Relaxed structures: C2/c SrGeO3(10-1) on Fm-3m PbSe(111)

1 cell of SrGeO3(10-1) on 6 of PbSe(111), with [010] along [11-2]; the film is strained by +4.1% and −3.1% in the plane and −0.4% along its normal. The learned potential PET-MAD placed the film on the substrate, for up to three pairs of terminations. DFT then relaxed up to 6 Å on each side of the interface, with the rest of the substrate held and the rest of the film rigid, and the same atoms of each slab alone.

The interface (24 Ge, 72 O, 42 Pb, 42 Se and 24 Sr atoms), relaxed in r2SCAN+rVV10:
204
Lattice="-6.5178 -3.763 0 6.5178 -11.2891 0 0 0 60.48" pbc="T T F"
Pb 2.068 -8.842 7.729
Pb -0.104 -5.079 7.729
Pb -2.277 -1.316 7.729
Se 4.255 -10.086 9.105
Se 2.083 -6.323 9.105
Se -0.09 -2.56 9.105
Se 2.237 -13.753 9.224
Se 0.064 -9.99 9.224
Se -2.109 -6.227 9.224
Pb 2.114 -11.316 10.904
Pb -0.058 -7.553 10.904
Pb -2.231 -3.79 10.904
Pb 4.334 -7.538 11.041
Pb 2.162 -3.776 11.041
Pb -0.011 -0.013 11.041
Se -0.051 -12.574 12.729
Se -2.224 -8.81 12.729
Se -4.397 -5.048 12.729
Se 4.399 -12.51 12.797
Se 2.226 -8.747 12.797
Se 0.054 -4.984 12.797
Pb 0 -10.035 14.539
Pb 4.345 -10.035 14.539
Pb -2.173 -6.272 14.539
Pb 2.173 -6.272 14.539
Pb -4.345 -2.509 14.539
Pb 0 -2.509 14.539
Se 2.173 -11.289 16.313
Se 0 -7.526 16.313
Se 4.345 -7.526 16.313
Se -2.173 -3.763 16.313
Se 2.173 -3.763 16.313
Se 0 0 16.313
Pb 0 -12.543 18.087
Pb -2.173 -8.78 18.087
Pb 2.173 -8.78 18.087
Pb -4.345 -5.017 18.087
Pb 0 -5.017 18.087
Pb -2.173 -1.254 18.087
Se 0 -10.035 19.861
Se 4.345 -10.035 19.861
Se -2.173 -6.272 19.861
Se 2.173 -6.272 19.861
Se -4.345 -2.509 19.861
Se 0 -2.509 19.861
Pb 2.173 -11.289 21.635
Pb 0 -7.526 21.635
Pb 4.345 -7.526 21.635
Pb -2.173 -3.763 21.635
Pb 2.173 -3.763 21.635
Pb 0 0 21.635
Se 0 -12.543 23.409
Se -2.173 -8.78 23.409
Se 2.173 -8.78 23.409
Se -4.345 -5.017 23.409
Se 0 -5.017 23.409
Se -2.173 -1.254 23.409
Pb 0 -10.035 25.183
Pb 4.345 -10.035 25.183
Pb -2.173 -6.272 25.183
Pb 2.173 -6.272 25.183
Pb -4.345 -2.509 25.183
Pb 0 -2.509 25.183
Se 2.139 -11.343 26.887
Se -2.173 -11.284 26.975
Se -0.074 -7.512 26.96
Se -6.487 -3.802 26.969
Se -2.145 -3.808 26.975
Se 2.145 -3.753 26.96
Pb -2.211 -8.838 28.582
Pb 2.231 -8.845 28.734
Pb -4.327 -4.97 28.655
Pb -0.039 -12.727 28.768
Pb 0.097 -4.983 28.8
Pb 4.314 -12.559 28.872
Se -0.208 -10.107 30.387
Se 4.26 -10.045 30.466
Se 2.199 -6.483 30.542
Se 0.03 -2.404 30.481
Se -4.289 -2.612 30.604
Se -2.118 -6.244 30.703
Pb 0.037 -7.678 31.804
Pb 1.875 -11.408 31.889
Pb -1.601 -3.882 32.113
O 0.644 -4.372 32.948
O -0.123 -12.398 32.958
Sr 3.98 -8.119 33.019
Sr -5.146 -5.873 33.752
Ge 1.17 -5.509 34.124
Ge 0.58 -13.309 34.23
O 2.396 -6.699 34.218
O 2.68 -9.716 34.431
O 2.237 -12.589 34.469
O -0.297 -6.478 34.536
O -5.649 -3.684 34.475
O -2.999 -5.345 34.676
Ge 2.726 -11.124 35.41
Ge -1.723 -6.092 35.533
O 1.562 -4.423 35.518
O -0.448 -12.941 35.649
Sr 0.551 -8.618 35.594
Sr -2.719 -2.949 35.598
O -0.139 -2.313 36.062
O 3.998 -11.766 36.37
O -1.21 -10.304 36.378
O -1.785 -7.466 36.545
O 1.414 -10.877 36.617
O -1.168 -4.774 36.646
Ge 0.366 -3.824 36.717
Ge -0.233 -11.627 36.83
Sr 6.314 -11.303 37.01
Sr -3.274 -9.305 37.08
O 1.356 -7.549 37.569
O -4.033 -3.145 37.575
O 1.051 -4.302 38.212
O -0.081 -12.498 38.302
Sr 2.558 -11.989 38.759
Sr -0.815 -6.397 38.753
Ge 2.065 -8.142 39.017
Ge -3.906 -4.065 39.018
O 3.575 -7.166 39.184
O -5.507 -4.882 39.173
O 4.943 -11.477 39.357
O -2.426 -8.216 39.365
O 2.52 -9.709 39.519
O -2.812 -5.279 39.513
Ge -2.457 -9.625 40.335
Sr 5.112 -9.019 40.332
O 0.915 -7.674 40.327
Sr 1.855 -3.373 40.33
O -3.722 -2.841 40.334
Ge -0.355 -0.887 40.33
O 1.192 -12.092 41.14
O -0.006 -5.242 41.143
O -1.236 -10.324 41.308
O -0.384 -2.297 41.3
O 0.137 -14.634 41.478
O 2.693 -5.633 41.488
Ge 1.646 -13.659 41.644
Ge 1.092 -6.45 41.644
Sr 1.152 -9.811 41.906
Sr -1.995 -4.114 41.911
O 3.844 -9.246 42.442
O -3.802 -6.141 42.428
O 1.22 -7.394 43.072
O -4.157 -2.976 43.083
Sr 3.923 -6.827 43.61
Sr 0.55 -1.234 43.604
Ge 3.976 -10.192 43.87
Ge -3.088 -6.743 43.868
O 2.376 -11.009 44.025
O -1.578 -5.767 44.035
O -0.21 -10.078 44.208
O -1.061 -3.054 44.216
O 5.071 -11.406 44.364
O -2.633 -8.31 44.371
Ge 1.01 -10.777 45.182
O 4.16 -8.968 45.185
Sr -0.041 -7.62 45.183
O -4.238 -6.274 45.178
Ge -1.092 -4.463 45.186
Sr -3.299 -1.974 45.181
O 2.557 -6.93 45.992
O -5.159 -3.843 45.994
O 0.981 -12.187 46.151
O 0.129 -5.162 46.16
O 1.502 -9.472 46.329
O -2.46 -4.234 46.34
Ge 3.011 -8.497 46.496
Ge -4.061 -5.051 46.495
Sr 5.888 -10.241 46.762
Sr 2.517 -4.649 46.757
O 4.066 -12.315 47.258
O -1.292 -7.882 47.258
O 3.716 -9.085 47.94
O -3.919 -5.963 47.935
Sr 1.824 -11.104 48.486
Sr -1.217 -5.338 48.489
Ge -1.222 -8.716 48.75
Ge -1.767 -1.504 48.751
O -2.816 -9.527 48.879
O -0.266 -0.53 48.882
O 0.233 -12.877 49.091
O 1.109 -4.841 49.098
O -0.138 -9.902 49.379
O -1.286 -3.036 49.381
O 3.55 -12.242 49.95
Sr 4.446 -8.089 49.974
O -1.092 -7.403 49.954
Sr -5.136 -6.096 49.978
Ge 0.176 -14.285 50.073
Ge 2.36 -5.498 50.074
O 2.341 -7.006 50.86
O -5.027 -3.731 50.862
O 5.297 -10.204 51.126
O 2.617 -9.972 51.092
O -3.731 -7.895 51.127
O -2.6 -5.458 51.083
Ge 3.798 -11.171 51.439
Ge -2.146 -7.077 51.439
Sr 0.726 -8.586 51.478
Sr -2.85 -3.126 51.477
O 3.915 -12.334 52.654
O -1.198 -7.752 52.66

The strained slab of C2/c SrGeO3(10-1) alone (24 Ge, 72 O and 24 Sr atoms), relaxed in r2SCAN+rVV10:
120
Lattice="-6.5178 -3.763 0 6.5178 -11.2891 0 0 0 33.6" pbc="T T F"
O -0.318 -12.761 6.896
O 1.128 -4.409 6.892
Ge 0.624 -13.411 8.133
Sr 4.274 -8.114 8.067
Ge 1.211 -5.548 8.131
Sr 1.316 -2.296 8.063
O 2.199 -12.574 8.443
O -0.305 -6.489 8.439
O 2.373 -6.758 8.518
O -5.434 -3.736 8.515
O 2.672 -9.705 8.714
O -3.026 -5.464 8.714
Ge 2.638 -11.215 9.5
Ge -1.701 -6.192 9.497
O -0.433 -13.07 9.612
Sr 0.564 -8.613 9.578
O 1.445 -4.461 9.609
Sr -2.913 -3.095 9.582
O -1.387 -10.571 10.18
O -0.246 -2.386 10.176
O 3.88 -11.885 10.484
O -1.742 -7.602 10.481
O 1.289 -10.95 10.686
O -1.254 -4.891 10.685
Ge -0.306 -11.759 10.815
Ge 0.246 -3.915 10.811
Sr 6.211 -11.377 11.073
Sr 3.172 -5.606 11.077
O 1.281 -7.623 11.62
O -4.13 -3.222 11.625
O -0.232 -12.598 12.307
O 0.934 -4.401 12.303
Sr 2.483 -12.067 12.803
Sr -0.89 -6.475 12.798
Ge 1.991 -8.22 13.061
Ge -3.981 -4.143 13.063
O 3.5 -7.244 13.228
O -5.582 -4.96 13.218
O 4.868 -11.555 13.402
O -2.501 -8.294 13.41
O 2.446 -9.787 13.564
O -2.886 -5.357 13.558
Ge -2.531 -9.704 14.38
Sr 5.037 -9.097 14.377
O 0.841 -7.752 14.372
Sr 1.78 -3.451 14.375
O -3.797 -2.919 14.379
Ge -0.429 -0.965 14.375
O 1.117 -12.171 15.185
O -0.081 -5.32 15.188
O -0.458 -2.375 15.345
O -1.311 -10.402 15.353
O 0.062 -14.712 15.523
O 2.618 -5.711 15.533
Ge 1.571 -13.737 15.689
Ge 1.017 -6.528 15.688
Sr 1.078 -9.889 15.951
Sr -2.069 -4.192 15.956
O 3.769 -9.325 16.487
O -3.877 -6.219 16.473
O 1.145 -7.472 17.116
O -4.232 -3.054 17.128
Sr 0.475 -1.313 17.649
Sr 3.848 -6.905 17.654
Ge 3.902 -10.27 17.914
Ge -3.162 -6.821 17.913
O 2.301 -11.087 18.069
O -1.653 -5.845 18.08
O -0.285 -10.156 18.253
O -1.136 -3.132 18.261
O 4.996 -11.484 18.409
O -2.707 -8.388 18.415
Ge 0.936 -10.855 19.226
O 4.085 -9.046 19.23
Sr -0.116 -7.698 19.228
O -4.312 -6.353 19.223
Ge -1.167 -4.541 19.231
Sr -3.373 -2.052 19.226
O 2.482 -7.008 20.036
O -5.234 -3.921 20.039
O 0.906 -12.265 20.196
O 0.054 -5.24 20.204
O 1.427 -9.55 20.374
O -2.535 -4.312 20.384
Ge 2.936 -8.575 20.54
Ge -4.136 -5.129 20.54
Sr 5.813 -10.319 20.807
Sr 2.442 -4.727 20.802
O 3.992 -12.393 21.303
O -1.366 -7.96 21.303
O 3.641 -9.163 21.985
O -3.994 -6.041 21.98
Sr 1.749 -11.182 22.531
Sr -1.291 -5.416 22.533
Ge -1.297 -8.794 22.795
Ge -1.842 -1.582 22.796
O -2.891 -9.605 22.924
O -0.341 -0.609 22.927
O 0.159 -12.956 23.136
O 1.034 -4.919 23.143
O -0.213 -9.98 23.424
O -1.361 -3.114 23.425
O 3.475 -12.32 23.995
Sr 4.371 -8.167 24.018
O -1.167 -7.481 23.998
Sr 1.308 -2.411 24.022
Ge 0.101 -14.363 24.118
Ge 2.285 -5.576 24.118
O 2.266 -7.084 24.905
O -5.102 -3.809 24.906
O 2.542 -10.05 25.137
O -2.675 -5.536 25.128
O 5.223 -10.282 25.17
O -3.805 -7.974 25.172
Ge 3.723 -11.249 25.484
Sr 0.652 -8.664 25.523
Ge -2.221 -7.155 25.484
Sr -2.924 -3.204 25.521
O 3.84 -12.412 26.699
O -1.273 -7.83 26.705
